Relaxed structures from a DFT study of interstitial H next to interstitial O in SiO2 (P3221)

They can include metastable forms, forms that only their symmetry keeps from distorting, and reference structures, such as a clean host or a free molecule. Many lattices were held, and may come from another functional. Learned potentials proposed many of the starting structures, and made any amorphous part.

A supercell with the defect (1 H, 49 O and 24 Si atoms, net moment 1 μB), relaxed in r2SCAN:
74
Lattice="0 -8.5203 -5.416 0 8.5203 -5.416 9.8384 0 -5.416" pbc="T T T"
O 8.212 0.594 -13.801
O 6.288 -1.118 -13.287
O 8.85 3.098 -13.334
Si 9.605 -4.229 -12.647
Si 7.235 0.019 -12.642
Si 9.715 4.26 -12.635
O 6.305 1.189 -12.044
O 8.703 5.334 -11.988
O 8.741 -3.093 -11.898
O 3.425 -0.713 -11.544
O 8.117 -0.601 -11.439
O 5.699 3.648 -11.404
Si 3.772 -2.1 -10.813
Si 8.66 -1.955 -10.762
Si 6.256 2.247 -10.814
Si 8.615 6.469 -10.845
O 7.759 -6.065 -10.227
O 5.243 -1.918 -10.203
O 7.703 2.454 -10.173
O 2.762 2.707 -10.081
O 2.711 -2.45 -9.654
O 0.367 1.693 -9.717
O 5.195 1.705 -9.712
O 7.645 5.995 -9.65
O 7.702 -2.443 -9.547
Si 8.756 -6.564 -9.057
Si 6.197 -2.329 -8.977
Si 1.235 -2.223 -9.039
Si 3.773 2.006 -9.024
Si 6.186 6.285 -9.031
Si 8.68 1.97 -8.919
O 3.166 0.611 -8.485
O 7.801 0.569 -8.539
O 0.725 -3.593 -8.37
O 5.598 4.924 -8.404
O 5.72 -3.73 -8.345
O 8.576 3.3 -7.967
O 1.286 -1.096 -7.883
O 3.808 -5.43 -7.798
O 6.079 -1.199 -7.82
O 3.931 2.997 -7.765
O 9.44 1.122 -7.371
Si 2.272 0.024 -7.271
Si 4.764 -4.292 -7.164
Si 7.041 -0.055 -7.218
Si 4.794 4.226 -7.196
O 3.826 -3.127 -6.558
O 1.382 1.181 -6.595
O 1.748 -7.325 -6.506
O 6.208 1.126 -6.526
O 3.764 5.255 -6.508
O 0.726 -4.933 -6.127
O 8.032 -0.72 -6.128
O 3.237 -0.606 -6.137
O 0.823 3.674 -6.052
O 5.84 3.695 -6.083
Si 1.379 -6.208 -5.401
Si 3.762 -1.961 -5.442
Si 1.294 2.272 -5.405
Si 6.276 2.297 -5.412
O 5.218 -1.703 -4.798
O 0.243 6.769 -4.817
O 0.279 -1.662 -4.711
O 2.75 2.496 -4.734
O 0.262 1.761 -4.284
O 2.76 -2.404 -4.246
O 5.273 1.897 -4.22
Si 1.313 -2.177 -3.586
Si 3.799 2.029 -3.602
O 3.394 0.569 -3.035
O 0.807 -3.55 -2.922
O 1.403 -1.021 -2.428
H 0.03 0.271 -2.171
Si 2.522 -0.004 -1.816

A supercell with the defect (1 H, 49 O and 24 Si atoms, net moment 1 μB), relaxed in HSE06:
74
Lattice="0 -8.5203 -5.416 0 8.5203 -5.416 9.8384 0 -5.416" pbc="T T T"
O 8.222 0.607 -13.788
O 6.298 -1.104 -13.301
O 8.866 3.109 -13.345
Si 9.617 -4.235 -12.643
Si 7.245 0.019 -12.643
Si 9.724 4.263 -12.634
O 6.319 1.182 -12.035
O 8.711 5.323 -11.977
O 8.751 -3.111 -11.884
O 3.426 -0.739 -11.564
O 8.121 -0.619 -11.451
O 5.691 3.636 -11.412
Si 3.766 -2.111 -10.811
Si 8.654 -1.967 -10.762
Si 6.247 2.243 -10.815
Si 8.612 6.463 -10.846
O 7.749 -6.066 -10.211
O 5.225 -1.916 -10.187
O 7.682 2.467 -10.158
O 2.75 2.71 -10.065
O 2.695 -2.45 -9.664
O 0.358 1.693 -9.727
O 5.179 1.699 -9.728
O 7.628 5.995 -9.664
O 7.687 -2.446 -9.558
Si 8.758 -6.558 -9.055
Si 6.191 -2.322 -8.974
Si 1.23 -2.22 -9.036
Si 3.771 2.009 -9.024
Si 6.18 6.294 -9.032
Si 8.672 1.977 -8.928
O 3.168 0.619 -8.477
O 7.806 0.583 -8.529
O 0.729 -3.584 -8.358
O 5.598 4.942 -8.391
O 5.719 -3.716 -8.333
O 8.595 3.296 -7.967
O 1.293 -1.089 -7.89
O 3.806 -5.415 -7.809
O 6.092 -1.19 -7.825
O 3.95 2.999 -7.772
O 9.449 1.105 -7.395
Si 2.277 0.023 -7.271
Si 4.762 -4.289 -7.163
Si 7.053 -0.054 -7.218
Si 4.806 4.223 -7.193
O 1.39 1.173 -6.588
O 1.759 -7.335 -6.489
O 3.827 -3.133 -6.547
O 6.221 1.114 -6.511
O 3.773 5.231 -6.488
O 0.737 -4.945 -6.134
O 8.043 -0.73 -6.14
O 3.239 -0.616 -6.145
O 0.831 3.665 -6.062
O 5.858 3.684 -6.097
Si 1.381 -6.215 -5.398
Si 3.755 -1.964 -5.44
Si 1.289 2.268 -5.408
Si 6.277 2.293 -5.41
O 5.202 -1.701 -4.788
O 0.228 6.765 -4.803
O 0.263 -1.665 -4.701
O 2.732 2.491 -4.721
O 2.745 -2.398 -4.254
O 0.24 1.763 -4.306
O 5.257 1.908 -4.233
Si 1.307 -2.166 -3.586
Si 3.793 2.037 -3.602
O 3.402 0.583 -3.022
O 0.813 -3.531 -2.906
O 1.403 -1 -2.444
H 0.053 0.266 -2.209
Si 2.527 -0.002 -1.814

A supercell with the defect (1 H, 49 O and 24 Si atoms, net moment 1 μB), relaxed in PBEsol:
74
Lattice="0 -8.5203 -5.416 0 8.5203 -5.416 9.8384 0 -5.416" pbc="T T T"
O 8.195 0.574 -13.825
O 6.263 -1.133 -13.262
O 8.848 3.077 -13.312
Si 9.585 -4.229 -12.641
Si 7.219 0.022 -12.643
Si 9.714 4.259 -12.63
O 6.284 1.206 -12.058
O 8.684 5.338 -11.998
O 8.701 -3.076 -11.924
O 3.386 -0.68 -11.509
O 8.113 -0.572 -11.425
O 5.723 3.675 -11.387
Si 3.768 -2.084 -10.806
Si 8.653 -1.946 -10.768
Si 6.275 2.257 -10.808
Si 8.619 6.467 -10.836
O 7.78 -6.039 -10.241
O 5.256 -1.89 -10.217
O 7.74 2.441 -10.181
O 2.775 2.71 -10.1
O 0.38 1.668 -9.708
O 5.218 1.711 -9.692
O 2.731 -2.466 -9.624
O 7.667 5.979 -9.62
O 7.714 -2.446 -9.533
Si 8.758 -6.571 -9.058
Si 6.195 -2.327 -8.976
Si 1.239 -2.234 -9.03
Si 3.777 2.003 -9.024
Si 6.189 6.274 -9.024
Si 8.704 1.943 -8.904
O 7.785 0.524 -8.581
O 3.174 0.588 -8.507
O 5.712 -3.745 -8.366
O 0.725 -3.615 -8.371
O 5.59 4.899 -8.42
O 8.556 3.285 -7.954
O 1.271 -1.103 -7.865
O 3.811 -5.454 -7.775
O 6.062 -1.212 -7.795
O 3.901 2.99 -7.746
O 9.408 1.089 -7.406
Si 2.274 0.025 -7.275
Si 4.768 -4.296 -7.158
Si 7.044 -0.059 -7.216
Si 4.776 4.229 -7.192
O 1.717 -7.281 -6.558
O 3.812 -3.128 -6.562
O 6.21 1.15 -6.552
O 1.384 1.204 -6.618
O 3.743 5.285 -6.528
O 0.703 -4.896 -6.084
O 8.025 -0.708 -6.098
O 3.245 -0.589 -6.126
O 5.82 3.718 -6.057
O 0.838 3.703 -6.035
Si 1.37 -6.196 -5.401
Si 3.771 -1.956 -5.439
Si 1.315 2.285 -5.407
Si 6.284 2.306 -5.412
O 5.242 -1.697 -4.811
O 0.264 6.768 -4.828
O 0.293 -1.657 -4.742
O 2.787 2.51 -4.749
O 0.3 1.753 -4.273
O 2.779 -2.401 -4.224
O 5.305 1.869 -4.202
Si 1.31 -2.177 -3.594
Si 3.816 2.016 -3.599
O 3.398 0.542 -3.051
O 0.804 -3.561 -2.937
O 1.363 -1.01 -2.427
H 0.047 0.249 -2.223
Si 2.501 0.006 -1.822

A supercell with the defect (1 H, 49 O and 24 Si atoms, net moment 1 μB), relaxed in RPBE:
74
Lattice="0 -8.5203 -5.416 0 8.5203 -5.416 9.8384 0 -5.416" pbc="T T T"
O 8.188 0.555 -13.842
O 8.813 3.067 -13.296
O 6.255 -1.154 -13.244
Si 9.592 -4.222 -12.648
Si 7.215 0.017 -12.642
Si 9.697 4.256 -12.635
O 6.269 1.207 -12.067
O 8.673 5.355 -12.015
O 8.711 -3.053 -11.943
O 3.418 -0.648 -11.491
O 8.123 -0.551 -11.414
O 5.711 3.688 -11.384
Si 3.784 -2.072 -10.811
Si 8.673 -1.934 -10.768
Si 6.27 2.262 -10.813
Si 8.621 6.475 -10.834
O 7.785 -6.034 -10.255
O 5.287 -1.894 -10.239
O 7.746 2.46 -10.201
O 2.786 2.728 -10.093
O 0.387 1.672 -9.696
O 5.227 1.705 -9.681
O 2.754 -2.465 -9.619
O 7.683 5.965 -9.608
O 7.742 -2.457 -9.527
Si 8.751 -6.576 -9.058
Si 6.212 -2.338 -8.984
Si 1.25 -2.238 -9.036
Si 3.778 1.998 -9.016
Si 6.194 6.261 -9.023
Si 8.695 1.953 -8.911
O 7.777 0.529 -8.583
O 3.173 0.573 -8.51
O 5.723 -3.764 -8.381
O 0.741 -3.637 -8.395
O 5.59 4.873 -8.436
O 8.543 3.294 -7.95
O 3.79 -5.452 -7.777
O 6.052 -1.221 -7.799
O 1.263 -1.119 -7.85
O 3.886 2.978 -7.723
O 9.401 1.093 -7.378
Si 2.265 0.023 -7.268
Si 4.76 -4.292 -7.169
Si 7.026 -0.056 -7.214
Si 4.767 4.23 -7.192
O 1.726 -7.277 -6.551
O 3.801 -3.11 -6.59
O 1.359 1.207 -6.629
O 6.179 1.156 -6.561
O 3.729 5.304 -6.55
O 0.712 -4.878 -6.078
O 8.003 -0.694 -6.077
O 3.238 -0.571 -6.101
O 0.824 3.715 -6.027
O 5.814 3.736 -6.043
Si 1.378 -6.185 -5.394
Si 3.773 -1.955 -5.44
Si 1.309 2.289 -5.409
Si 6.278 2.311 -5.411
O 5.254 -1.694 -4.817
O 2.793 2.518 -4.768
O 0.277 6.782 -4.838
O 0.319 -1.641 -4.743
O 0.306 1.748 -4.26
O 2.795 -2.435 -4.22
O 5.312 1.86 -4.189
Si 1.322 -2.197 -3.589
Si 3.81 2.012 -3.604
O 3.385 0.531 -3.066
O 0.794 -3.596 -2.964
O 1.383 -1.054 -2.393
H 0.018 0.254 -2.195
Si 2.507 0.001 -1.814
